Relaxed crystal structures

BiAsO4 (I41/amd), relaxed in r2SCAN:
{"group": "I4_1/amd", "origin": 2, "cell": {"a": 7.275, "c": 6.455}, "sites": [["Bi", "4a", 0, 0.75, 0.125], ["As", "4b", 0, 0.25, 0.375], ["O", "16h", 0, 0.0721, 0.2055]]}

BiAsO4 (P21/c), relaxed in r2SCAN:
{"group": "P2_1/n", "cell": {"a": 6.894, "b": 7.21, "c": 6.744, "beta": 105.02}, "sites": [["Bi", "4e", 0.2825, 0.1321, 0.0856], ["As", "4e", 0.2979, 0.1638, 0.6117], ["O", "4e", 0.2628, 1.004, 0.4255], ["O", "4e", 0.3875, 0.3568, 0.5224], ["O", "4e", 0.4732, 0.1017, 0.8331], ["O", "4e", 0.1082, 0.2077, 0.7205]]}

YBi3(AsO4)4 (P-4m2), relaxed in r2SCAN:
{"group": "P-4m2", "cell": {"a": 7.225, "c": 6.414}, "sites": [["Y", "1a", 0, 0, 0], ["Bi", "1c", 0.5, 0.5, 0.5], ["Bi", "2g", 0, 0.5, 0.7449], ["As", "1d", 0, 0, 0.5], ["As", "1b", 0.5, 0.5, 0], ["As", "2g", 0, 0.5, 0.2437], ["O", "4j", 0.3175, 0, 0.9214], ["O", "4j", 0.1753, 0, 0.3244], ["O", "4k", 0.1784, 0.5, 0.4154], ["O", "4k", 0.3209, 0.5, 0.8304]]}

LuBi3(AsO4)4 (P-4m2), relaxed in r2SCAN:
{"group": "P-4m2", "cell": {"a": 7.198, "c": 6.397}, "sites": [["Lu", "1a", 0, 0, 0], ["Bi", "1c", 0.5, 0.5, 0.5], ["Bi", "2g", 0, 0.5, 0.7441], ["As", "1d", 0, 0, 0.5], ["As", "1b", 0.5, 0.5, 0], ["As", "2g", 0, 0.5, 0.2411], ["O", "4j", 0.3157, 0, 0.9235], ["O", "4j", 0.1743, 0, 0.3215], ["O", "4k", 0.1788, 0.5, 0.4133], ["O", "4k", 0.3203, 0.5, 0.8304]]}

YBi3(AsO4)4 (P-4), relaxed in r2SCAN:
{"group": "P-4", "cell": {"a": 5.071, "c": 11.585}, "sites": [["Y", "1a", 0, 0, 0], ["Bi", "1d", 0.5, 0.5, 0.5], ["Bi", "2g", 0, 0.5, 0.7534], ["As", "1b", 0, 0, 0.5], ["As", "1c", 0.5, 0.5, 0], ["As", "2g", 0, 0.5, 0.2447], ["O", "4h", 0.1399, 0.7538, 0.5783], ["O", "4h", 0.6489, 0.2526, 0.0748], ["O", "4h", 0.8616, 0.7485, 0.1664], ["O", "4h", 0.3619, 0.2455, 0.6762]]}

YBi3(AsO4)4 (P1), relaxed in r2SCAN:
{"group": "P1", "cell": {"a": 6.833, "b": 7.132, "c": 6.724, "alpha": 89.1, "beta": 104.89, "gamma": 90.26}, "sites": [["Y", "1a", 0.2825, 0.148, 0.093], ["Bi", "1a", 0.2197, 0.6506, 0.4298], ["Bi", "1a", 0.723, 0.8766, 0.9314], ["Bi", "1a", 0.7822, 0.3756, 0.6012], ["As", "1a", 0.3028, 0.1751, 0.624], ["As", "1a", 0.2047, 0.6649, 0.904], ["As", "1a", 0.7036, 0.8496, 0.4008], ["As", "1a", 0.8011, 0.3446, 0.1276], ["O", "1a", 0.267, 0.0268, 0.4267], ["O", "1a", 0.2388, 0.4888, 0.0789], ["O", "1a", 0.7411, 1.0077, 0.5881], ["O", "1a", 0.7638, 0.5082, 0.9399], ["O", "1a", 0.3891, 0.3741, 0.5358], ["O", "1a", 0.1214, 0.8536, 1.0055], ["O", "1a", 0.6137, 0.653, 0.4907], ["O", "1a", 0.9077, 0.1569, 0.0433], ["O", "1a", 0.4817, 0.1143, 0.8441], ["O", "1a", 0.0287, 0.6117, 0.679], ["O", "1a", 0.5285, 0.9102, 0.1791], ["O", "1a", 0.9706, 0.4115, 0.3504], ["O", "1a", 0.1138, 0.2106, 0.7387], ["O", "1a", 0.3935, 0.7182, 0.7916], ["O", "1a", 0.8975, 0.8075, 0.2955], ["O", "1a", 0.6053, 0.2927, 0.2284]]}
